Relaxed structures from a DFT study of these cases:
- HfCl4 adsorbed on a full inhibitor layer of butylphosphonic acid (bound by BuPO3H2 + OH* → PC4H10O3* + H2O; 5.6 per nm²) on Cu2O(100) with 5.6 bridging OH per nm² (a model of copper's native oxide)
- the reaction [C4H9O3P]H* + HfCl4 → [C4H9O3P]HfCl3* + HCl at a full inhibitor layer of butylphosphonic acid (bound by BuPO3H2 + OH* → PC4H10O3* + H2O; 5.6 per nm²) on Cu2O(100) with 5.6 bridging OH per nm² (a model of copper's native oxide)
- the reaction HfCl4 → HfCl3* + Cl* at a full inhibitor layer of butylphosphonic acid (bound by BuPO3H2 + OH* → PC4H10O3* + H2O; 5.6 per nm²) on Cu2O(100) with 5.6 bridging OH per nm² (a model of copper's native oxide)
- HfCl4 adsorbed on a full inhibitor layer of butylphosphonic acid (bound by BuPO3H2 + OH* → PC4H10O3* + H2O; 5.6 per nm²), less one molecule per cell, on Cu2O(100) with 5.6 bridging OH per nm² (a model of copper's native oxide)
- the reaction O-H* + HfCl4 → O-HfCl3* + HCl at a full inhibitor layer of butylphosphonic acid (bound by BuPO3H2 + OH* → PC4H10O3* + H2O; 5.6 per nm²), less one molecule per cell, on Cu2O(100) with 5.6 bridging OH per nm² (a model of copper's native oxide)
- the reaction [C4H9O3P]H* + HfCl4 → [C4H9O3P]HfCl3* + HCl at a full inhibitor layer of butylphosphonic acid (bound by BuPO3H2 + OH* → PC4H10O3* + H2O; 5.6 per nm²), less one molecule per cell, on Cu2O(100) with 5.6 bridging OH per nm² (a model of copper's native oxide)

They can include metastable forms and reference structures, such as a clean host or a free molecule. Learned potentials proposed many of the starting structures, and made any amorphous part.

A slab (C28Cl3Cu64H78HfO54P7), relaxed in r2SCAN+rVV10 with the first 56 atoms held:
235
Lattice="11.9648 0 0 0 11.9648 0 0 0 32.5" pbc="T T F"
H 2.984 0.804 6.008
H 8.967 0.816 6.012
H 5.975 3.802 6.002
H 11.955 3.81 6.005
H 2.991 6.791 6.003
H 8.97 6.787 6
H 5.982 9.79 6.003
H 11.963 9.783 6.015
O 5.976 2.989 6.521
O 11.957 2.994 6.521
O 2.989 5.976 6.522
O 8.971 5.975 6.521
O 5.98 8.975 6.521
O 11.962 8.967 6.53
O 2.984 11.954 6.526
O 8.966 11.963 6.525
Cu 1.565 0.014 7.71
Cu 4.402 0.014 7.711
Cu 7.549 0.019 7.711
Cu 10.384 0.017 7.71
Cu 1.411 3.013 7.706
Cu 4.558 3.011 7.706
Cu 7.394 3.013 7.707
Cu 10.54 3.014 7.707
Cu 1.57 6.001 7.707
Cu 4.406 5.999 7.708
Cu 7.552 5.999 7.706
Cu 10.388 6.001 7.708
Cu 1.416 8.988 7.714
Cu 4.563 8.997 7.707
Cu 7.397 8.995 7.708
Cu 10.542 8.988 7.713
O 5.975 0.001 8.656
O 2.984 2.989 8.651
O 8.967 2.991 8.653
O 5.98 5.982 8.652
O 11.962 5.983 8.652
O 2.992 8.972 8.655
O 8.968 8.971 8.656
O 11.957 11.963 8.655
Cu 2.983 1.487 9.713
Cu 5.978 1.505 9.71
Cu 8.969 1.488 9.714
Cu 11.959 1.503 9.708
Cu 2.985 4.491 9.708
Cu 5.98 4.481 9.716
Cu 8.97 4.493 9.71
Cu 11.96 4.482 9.714
Cu 2.989 7.469 9.715
Cu 5.978 7.486 9.708
Cu 8.969 7.469 9.718
Cu 11.961 7.485 9.71
Cu 2.986 10.476 9.71
Cu 5.977 10.463 9.717
Cu 8.969 10.476 9.71
Cu 11.958 10.46 9.715
O 0.02 2.985 10.792
O 5.984 2.992 10.785
O 2.931 5.977 10.778
O 9.019 5.981 10.782
O 6.017 8.97 10.786
O 11.943 8.971 10.787
O 2.903 11.959 10.8
O 8.974 11.96 10.801
Cu 4.422 5.953 11.847
Cu 7.526 5.973 11.844
Cu 4.513 8.961 11.84
Cu 1.447 0.005 11.94
Cu 1.489 2.894 11.903
Cu 4.522 2.93 11.891
Cu 7.451 2.948 11.896
Cu 10.489 2.918 11.854
Cu 1.446 5.897 11.862
Cu 10.479 5.883 11.895
Cu 1.465 8.934 11.858
Cu 7.484 8.974 11.904
Cu 10.489 8.974 11.899
Cu 4.409 11.906 11.855
Cu 7.466 11.926 11.864
Cu 10.391 0.029 11.983
O 5.978 5.968 12.806
O 3.024 2.824 12.933
O 8.988 2.858 12.891
O 2.996 8.931 12.855
O 8.999 9.016 12.94
O 5.931 11.896 12.871
O 11.912 0.067 13.024
O 11.957 5.751 12.957
Cu 2.755 4.515 13.652
Cu 8.962 4.559 13.661
Cu 5.852 7.609 13.674
Cu 5.904 1.581 13.767
Cu 5.951 4.38 13.786
Cu 2.807 7.338 13.816
Cu 11.949 7.444 13.801
Cu 2.941 10.538 13.795
Cu 3.001 1.282 13.937
Cu 8.706 1.285 13.861
Cu 9.075 7.395 13.869
Cu 5.945 10.314 13.887
Cu 0.073 10.412 13.876
Cu 8.678 10.631 13.853
Cu 0.21 1.575 14.069
Cu 0.177 4.218 14.063
O 2.612 5.863 15.021
O 9.119 5.88 15.035
O 0.086 8.946 15.035
O 5.889 2.991 15.103
O 5.871 8.851 15.138
O 3.044 11.847 15.202
O 8.468 11.963 15.281
O 0.324 2.87 15.369
O 5.071 5.65 15.524
O 8.273 2.892 15.721
O 11.58 6.003 15.661
O 2.5 8.718 15.706
O 8.352 8.817 15.666
O 5.537 11.803 15.712
P 3.681 5.509 16.094
H 6.06 6.456 16.096
H 9.004 3.48 16.157
P 10.187 5.698 16.163
P 6.969 8.508 16.198
P 1.082 8.856 16.246
H 9.402 9.749 16.18
P 6.838 2.883 16.321
P 4.143 11.634 16.306
H 6.199 0.758 16.396
O 10.503 0.992 16.426
H 3.398 9.527 16.352
O 3.469 3.983 16.457
H 0.293 6.848 16.538
O 6.821 7.003 16.539
O 10.072 10.474 16.458
P 9.42 11.894 16.513
O 10.115 4.208 16.591
H 2.609 3.865 16.935
O 3.99 10.216 16.888
H 1.357 11.103 16.883
O 6.573 1.554 17.016
O 0.654 7.643 17.108
Hf 11.512 2.671 17.184
H 9.931 7.756 17.262
H 4.118 1.798 17.362
H 5.951 4.802 17.418
H 3.976 7.418 17.418
C 0.968 10.214 17.378
H 7.685 4.701 17.539
C 6.765 4.118 17.623
C 3.451 6.473 17.577
H 8.634 6.638 17.63
H 2.39 6.712 17.62
C 9.72 6.724 17.557
H 6.345 10.332 17.58
H 11.877 10.403 17.55
C 3.843 0.783 17.658
H 2.76 0.783 17.791
C 6.779 9.353 17.772
C 8.631 0.087 18.11
Cl 1.014 4.385 18.131
H 7.818 9.508 18.081
H 7.632 11.634 18.094
H 8.527 1.152 18.293
Cl 0.718 1.138 18.631
H 2.483 9.204 18.611
C 1.673 9.931 18.724
H 4.973 8.713 18.775
H 5.595 0.55 18.914
H 3.637 4.736 18.868
C 3.869 5.803 18.888
C 10.349 6.405 18.912
H 11.424 6.582 18.888
H 6.322 7.589 18.927
C 6.055 8.649 18.918
C 4.518 0.368 18.973
C 6.636 3.538 19.039
H 4.947 5.889 19.028
H 2.147 10.86 19.046
H 7.23 2.629 19.142
Cl 9.973 2.875 19.141
H 10.214 5.348 19.145
H 9.512 10.347 19.113
H 4.381 11.258 19.126
H 10.512 11.789 19.138
H 5.595 3.255 19.215
C 9.48 11.437 19.224
H 0.396 8.446 19.62
H 9.901 8.311 19.809
C 0.725 9.468 19.824
H 11.794 10.095 19.806
H 8.147 4.783 19.892
H 2.071 6.406 19.882
H 3.994 2.189 20.01
H 6.533 5.457 20.04
H 8.628 7.116 19.993
C 9.717 7.25 20.012
C 7.106 4.525 20.101
C 3.149 6.435 20.072
H 3.423 7.492 20.133
C 3.951 1.107 20.183
H 6.158 10.334 20.249
H 2.889 0.872 20.29
C 6.445 9.278 20.253
H 7.537 9.259 20.339
C 8.954 11.806 20.608
H 9.014 0.925 20.723
H 7.897 11.538 20.684
C 1.361 9.559 21.204
H 3.137 4.685 21.339
H 2.272 8.96 21.268
H 5.764 0.981 21.372
C 3.459 5.729 21.382
C 10.256 6.881 21.387
H 11.339 7.021 21.43
H 4.745 8.642 21.449
H 1.628 10.594 21.436
C 4.698 0.749 21.459
C 6.997 3.94 21.501
H 6.113 7.527 21.485
C 5.836 8.585 21.46
H 7.628 3.052 21.591
H 4.53 5.739 21.597
H 10.053 5.83 21.609
H 9.711 10.035 21.617
H 5.969 3.646 21.729
C 9.748 11.124 21.714
H 10.799 11.422 21.677
H 4.607 11.645 21.676
H 0.679 9.209 21.982
H 2.947 6.202 22.223
H 9.807 7.488 22.176
H 4.307 1.295 22.32
H 7.318 4.656 22.259
H 6.181 9.041 22.39
H 9.362 11.385 22.701

A slab (C28Cl4Cu64H79HfO54P7), relaxed in r2SCAN+rVV10 with the first 56 atoms held:
237
Lattice="11.9648 0 0 0 11.9648 0 0 0 32.5" pbc="T T F"
H 2.984 0.804 6.008
H 8.967 0.816 6.012
H 5.975 3.802 6.002
H 11.955 3.81 6.005
H 2.991 6.791 6.003
H 8.97 6.787 6
H 5.982 9.79 6.003
H 11.963 9.783 6.015
O 5.976 2.989 6.521
O 11.957 2.994 6.521
O 2.989 5.976 6.522
O 8.971 5.975 6.521
O 5.98 8.975 6.521
O 11.962 8.967 6.53
O 2.984 11.954 6.526
O 8.966 11.963 6.525
Cu 1.565 0.014 7.71
Cu 4.402 0.014 7.711
Cu 7.549 0.019 7.711
Cu 10.384 0.017 7.71
Cu 1.411 3.013 7.706
Cu 4.558 3.011 7.706
Cu 7.394 3.013 7.707
Cu 10.54 3.014 7.707
Cu 1.57 6.001 7.707
Cu 4.406 5.999 7.708
Cu 7.552 5.999 7.706
Cu 10.388 6.001 7.708
Cu 1.416 8.988 7.714
Cu 4.563 8.997 7.707
Cu 7.397 8.995 7.708
Cu 10.542 8.988 7.713
O 5.975 0.001 8.656
O 2.984 2.989 8.651
O 8.967 2.991 8.653
O 5.98 5.982 8.652
O 11.962 5.983 8.652
O 2.992 8.972 8.655
O 8.968 8.971 8.656
O 11.957 11.963 8.655
Cu 2.983 1.487 9.713
Cu 5.978 1.505 9.71
Cu 8.969 1.488 9.714
Cu 11.959 1.503 9.708
Cu 2.985 4.491 9.708
Cu 5.98 4.481 9.716
Cu 8.97 4.493 9.71
Cu 11.96 4.482 9.714
Cu 2.989 7.469 9.715
Cu 5.978 7.486 9.708
Cu 8.969 7.469 9.718
Cu 11.961 7.485 9.71
Cu 2.986 10.476 9.71
Cu 5.977 10.463 9.717
Cu 8.969 10.476 9.71
Cu 11.958 10.46 9.715
O 5.878 2.992 10.784
O 11.937 2.989 10.768
O 3.067 5.973 10.766
O 8.969 5.979 10.786
O 6.109 8.972 10.807
O 11.886 8.975 10.817
O 3.057 11.963 10.792
O 8.906 11.956 10.789
Cu 10.331 2.974 11.679
Cu 1.471 2.899 11.832
Cu 1.578 6.116 11.808
Cu 1.481 9 11.821
Cu 1.558 11.892 11.85
Cu 4.452 2.96 11.945
Cu 7.349 3.003 11.873
Cu 4.513 5.978 11.885
Cu 7.532 5.966 11.917
Cu 10.459 6.1 11.851
Cu 4.592 8.992 11.861
Cu 10.364 11.836 11.9
Cu 4.53 11.948 11.898
Cu 7.538 8.929 12.008
Cu 10.433 8.96 11.984
Cu 7.492 11.948 11.96
O 8.895 2.969 12.822
O 0.064 6.283 12.799
O 3.029 9.005 12.83
O 0.002 11.788 12.816
O 6.011 5.99 12.921
O 5.992 0.028 13.005
O 2.923 2.866 12.956
O 9 8.884 13.158
Cu 11.671 1.464 13.549
Cu 11.924 4.586 13.49
Cu 2.709 4.578 13.645
Cu 9.247 4.575 13.748
Cu 5.869 7.66 13.73
Cu 8.937 1.376 13.831
Cu 5.978 1.714 13.834
Cu 3.129 10.582 13.812
Cu 5.994 4.43 13.902
Cu 2.968 7.436 13.855
Cu 0.077 7.727 13.928
Cu 0.108 10.373 13.945
Cu 3.191 1.35 13.953
Cu 6.141 10.389 13.95
Cu 8.81 10.6 13.961
Cu 9.347 7.28 14.098
O 11.388 3.068 14.377
O 2.773 5.915 15.005
O 6.144 8.913 15.148
H 11.923 3.007 15.19
O 6.063 3.081 15.218
O 9.668 5.739 15.227
O 3.325 11.908 15.187
O 8.741 0.121 15.285
O 0.132 9.062 15.256
O 8.464 3.117 15.701
O 5.163 5.811 15.801
O 2.558 8.772 15.792
O 5.765 11.841 15.91
O 0.086 5.79 16.089
H 6.439 6.464 16.05
O 7.331 6.94 16.146
P 3.738 5.537 16.17
O 8.5 9.129 16.154
H 9.264 3.382 16.26
P 7.153 8.493 16.269
H 9.883 9.92 16.343
Cl 1.295 2.08 16.387
P 7.064 2.971 16.39
O 3.62 3.982 16.421
P 1.178 8.955 16.422
H 3.469 9.584 16.36
O 10.464 10.725 16.448
P 4.318 11.68 16.375
H 6.401 0.766 16.463
P 10.609 5.511 16.45
P 9.525 0.003 16.619
H 2.722 3.611 16.571
H 0.5 6.884 16.758
O 10.409 1.21 16.897
O 10.483 4.027 16.943
O 4.105 10.252 16.885
O 6.898 1.615 17.041
H 1.558 11.206 17.049
O 0.721 7.781 17.298
H 6.367 5.004 17.45
H 4.227 1.817 17.51
H 3.283 7.402 17.522
H 10.136 7.593 17.467
C 1.168 10.322 17.558
C 6.981 4.156 17.741
H 2.135 6.1 17.735
C 3.198 6.326 17.664
H 5.342 8.29 17.728
C 3.98 0.784 17.77
H 8.007 4.523 17.85
H 8.923 6.39 17.826
C 10.002 6.554 17.783
C 6.322 8.766 17.834
H 0.13 10.542 17.784
H 7.691 11.038 17.837
H 2.903 0.755 17.95
H 6.11 9.829 17.929
Hf 11.47 2.515 18.126
C 8.552 11.653 18.091
H 8.181 0.652 18.428
H 2.751 9.313 18.706
H 5.796 0.528 18.932
C 1.917 10.001 18.871
C 4.727 0.321 19.032
H 5.445 3.377 19.042
H 3.832 4.795 19.045
C 3.868 5.884 18.957
H 4.923 6.175 18.957
H 7.19 7.169 19.001
H 9.622 9.99 18.984
C 6.521 3.565 19.076
Cl 1.08 4.056 19.061
C 10.659 6.28 19.133
H 11.736 6.432 19.059
C 7.031 8.249 19.079
H 4.619 11.202 19.138
H 7.001 2.6 19.239
H 8.021 8.701 19.163
H 2.367 10.931 19.218
C 9.414 11.043 19.198
H 10.383 11.544 19.226
H 10.516 5.231 19.398
Cl 0.487 0.841 19.533
Cl 9.677 2.71 19.699
H 0.792 8.411 19.795
H 2.075 6.316 20.039
H 10.248 8.187 20.039
C 1.017 9.464 19.98
H 0.063 9.998 19.956
C 3.146 6.508 20.148
H 3.258 7.595 20.104
H 4.282 2.07 20.215
C 6.865 4.479 20.247
H 7.92 4.765 20.17
H 6.287 5.404 20.182
H 5.231 8.078 20.235
C 4.19 0.982 20.297
C 10.117 7.125 20.273
C 6.208 8.56 20.328
H 3.118 0.783 20.383
H 9.043 6.957 20.374
H 6.003 9.636 20.354
H 7.831 10.643 20.612
C 8.766 11.208 20.569
H 8.496 0.296 20.694
H 2.634 9.185 21.415
C 1.645 9.65 21.355
C 4.914 0.486 21.54
H 5.99 0.668 21.471
C 3.613 5.977 21.493
H 11.884 6.974 21.524
C 6.621 3.81 21.591
H 3.451 4.898 21.552
C 10.808 6.789 21.587
C 6.868 8.134 21.632
H 10.008 9.751 21.607
H 1.767 10.713 21.576
H 7.255 2.927 21.698
H 5.581 3.493 21.694
H 4.676 6.165 21.66
H 7.046 7.056 21.655
C 9.696 10.794 21.702
H 4.767 11.374 21.669
H 10.599 11.41 21.698
H 10.673 5.733 21.833
H 7.832 8.628 21.77
H 1.026 9.213 22.141
H 3.06 6.441 22.312
H 4.549 0.98 22.441
H 6.846 4.485 22.419
H 10.413 7.381 22.415
H 6.238 8.384 22.487
H 9.213 10.91 22.674

A slab (C28Cl3Cu64H78HfO54P7), relaxed in r2SCAN+rVV10 with the first 56 atoms held:
235
Lattice="11.9648 0 0 0 11.9648 0 0 0 32.5" pbc="T T F"
H 2.984 0.804 6.008
H 8.967 0.816 6.012
H 5.975 3.802 6.002
H 11.955 3.81 6.005
H 2.991 6.791 6.003
H 8.97 6.787 6
H 5.982 9.79 6.003
H 11.963 9.783 6.015
O 5.976 2.989 6.521
O 11.957 2.994 6.521
O 2.989 5.976 6.522
O 8.971 5.975 6.521
O 5.98 8.975 6.521
O 11.962 8.967 6.53
O 2.984 11.954 6.526
O 8.966 11.963 6.525
Cu 1.565 0.014 7.71
Cu 4.402 0.014 7.711
Cu 7.549 0.019 7.711
Cu 10.384 0.017 7.71
Cu 1.411 3.013 7.706
Cu 4.558 3.011 7.706
Cu 7.394 3.013 7.707
Cu 10.54 3.014 7.707
Cu 1.57 6.001 7.707
Cu 4.406 5.999 7.708
Cu 7.552 5.999 7.706
Cu 10.388 6.001 7.708
Cu 1.416 8.988 7.714
Cu 4.563 8.997 7.707
Cu 7.397 8.995 7.708
Cu 10.542 8.988 7.713
O 5.975 0.001 8.656
O 2.984 2.989 8.651
O 8.967 2.991 8.653
O 5.98 5.982 8.652
O 11.962 5.983 8.652
O 2.992 8.972 8.655
O 8.968 8.971 8.656
O 11.957 11.963 8.655
Cu 2.983 1.487 9.713
Cu 5.978 1.505 9.71
Cu 8.969 1.488 9.714
Cu 11.959 1.503 9.708
Cu 2.985 4.491 9.708
Cu 5.98 4.481 9.716
Cu 8.97 4.493 9.71
Cu 11.96 4.482 9.714
Cu 2.989 7.469 9.715
Cu 5.978 7.486 9.708
Cu 8.969 7.469 9.718
Cu 11.961 7.485 9.71
Cu 2.986 10.476 9.71
Cu 5.977 10.463 9.717
Cu 8.969 10.476 9.71
Cu 11.958 10.46 9.715
O 0.055 2.988 10.781
O 5.929 2.99 10.793
O 3.01 5.976 10.798
O 8.933 5.977 10.79
O 5.999 8.971 10.782
O 11.942 8.97 10.792
O 2.97 11.963 10.787
O 8.982 11.962 10.789
Cu 10.507 2.946 11.824
Cu 7.505 0 11.88
Cu 7.412 2.943 11.879
Cu 1.529 3.023 11.889
Cu 4.492 3.018 11.944
Cu 4.465 5.923 11.923
Cu 7.484 5.916 11.919
Cu 1.523 6.004 11.884
Cu 10.421 5.991 11.873
Cu 1.461 8.89 11.871
Cu 4.518 8.898 11.855
Cu 7.465 8.943 11.885
Cu 10.469 8.955 11.891
Cu 1.479 11.878 11.86
Cu 4.463 11.944 11.857
Cu 10.447 11.899 11.904
O 8.975 2.912 12.828
O 5.978 0.006 12.885
O 11.951 6.068 12.878
O 3.001 8.788 12.864
O 8.963 8.924 12.924
O -0.001 11.764 12.926
O 2.998 3.083 13.008
O 5.978 5.859 12.964
Cu 9.038 4.541 13.712
Cu 5.92 7.554 13.71
Cu 2.897 10.443 13.671
Cu 2.861 1.402 13.757
Cu 5.782 1.623 13.817
Cu 0.138 4.457 13.791
Cu 5.989 10.38 13.846
Cu 8.938 10.583 13.798
Cu 0.102 1.398 13.868
Cu 9.022 1.376 13.868
Cu 2.79 4.69 13.927
Cu 9.079 7.329 13.92
Cu 11.829 7.641 13.864
Cu 5.842 4.298 13.967
Cu 2.883 7.311 13.98
Cu 11.862 10.284 14.055
O 0.383 2.945 14.844
O 2.828 11.861 14.913
O 9.146 5.819 15.123
O 5.983 8.908 15.062
O 9.021 11.952 15.154
O 5.755 2.908 15.28
O 2.751 6 15.368
O 11.772 8.865 15.351
H 11.786 3.009 15.629
O 8.48 8.773 15.643
O 8.233 2.809 15.707
O 5.247 11.94 15.67
O 11.514 0 15.772
O 11.6 5.709 15.817
O 2.278 8.877 15.784
O 5.182 5.625 15.931
P 3.809 11.825 16.13
P 7.068 8.677 16.164
H 9.194 3.52 16.304
P 10.164 5.538 16.272
H 6.16 6.604 16.335
H 9.351 9.727 16.348
P 10.113 11.812 16.28
P 6.868 2.739 16.358
P 0.913 8.724 16.444
H 3.038 9.75 16.391
H 6.079 0.714 16.496
P 3.811 5.881 16.485
H 0.334 6.577 16.527
H 2.312 1.523 16.844
O 9.983 4.076 16.756
O 6.827 7.262 16.764
O 9.826 10.415 16.929
O 3.608 10.508 16.909
O 6.622 1.386 17.084
H 3.98 2.021 17.139
O 0.774 7.345 17.136
C 3.279 1.185 17.235
H 4.284 8.113 17.173
H 7.15 10.809 17.16
H 7.127 4.89 17.343
H 10.106 1.951 17.393
O 3.3 4.686 17.407
H 10.089 7.613 17.397
C 6.817 9.827 17.508
H 0.917 10.878 17.467
C 9.777 0.947 17.657
C 6.734 3.934 17.692
H 8.681 6.627 17.722
C 9.77 6.6 17.658
C 3.872 7.235 17.669
H 5.741 9.901 17.684
H 8.695 0.974 17.794
C 0.663 9.87 17.799
H 5.669 4.078 17.886
H 2.848 7.472 17.952
H 11.548 9.865 17.952
H 8.633 9.286 18.544
Cl 0.547 3.157 18.641
H 5.736 6.7 18.649
C 3.139 0.703 18.68
H 2.506 11.78 18.69
H 11.551 0.522 18.819
H 8.499 3.314 18.776
C 7.576 9.423 18.775
H 4.999 11.607 18.813
C 10.464 0.497 18.948
H 11.45 6.058 18.909
C 4.696 6.889 18.915
C 7.437 3.484 18.973
C 10.369 6.162 18.995
H 2.435 9.613 19.026
Hf 2.467 4.332 19.12
H 7.204 8.458 19.131
C 1.355 9.459 19.101
H 10.201 11.423 19.161
H 2.591 1.447 19.265
H 7.022 2.524 19.295
H 9.98 5.174 19.265
H 1.194 8.391 19.257
C 4.449 0.393 19.384
H 5.083 1.283 19.388
H 4.354 5.949 19.38
H 7.712 11.447 19.472
H 4.987 8.91 19.569
H 7.816 5.422 19.837
H 10.195 2.42 19.873
H 10.569 8.111 19.867
C 7.442 10.465 19.878
H 8.972 7.425 20.018
C 4.613 7.969 19.985
C 10.068 1.366 20.138
C 7.28 4.502 20.096
C 10.035 7.177 20.085
H 6.227 4.78 20.183
H 3.566 8.144 20.237
H 6.394 10.54 20.175
H 8.998 1.234 20.336
C 0.804 10.201 20.317
H 11.675 10.183 20.271
H 1.084 11.258 20.274
Cl 1.723 6.114 20.379
Cl 3.923 3.377 20.656
H 9.35 10.083 20.845
H 3.763 10.867 20.795
C 4.208 11.864 20.804
H 6.432 7.383 21.025
C 8.29 10.156 21.104
H 11.933 1.262 21.236
C 5.381 7.593 21.243
H 3.521 0.56 21.338
C 10.869 1.068 21.397
H 8.819 3.694 21.401
C 7.762 3.967 21.436
H 5.132 11.813 21.383
C 10.338 6.716 21.502
H 11.394 6.486 21.64
H 8 9.204 21.556
C 1.248 9.596 21.642
H 10.765 0.024 21.699
H 7.201 3.07 21.713
H 9.771 5.816 21.747
H 4.956 6.695 21.701
H 0.869 8.577 21.749
H 2.336 9.553 21.726
H 8.186 10.932 21.865
H 5.346 8.395 21.983
H 10.539 1.691 22.232
H 7.629 4.702 22.233
H 10.069 7.487 22.228
H 0.877 10.181 22.486
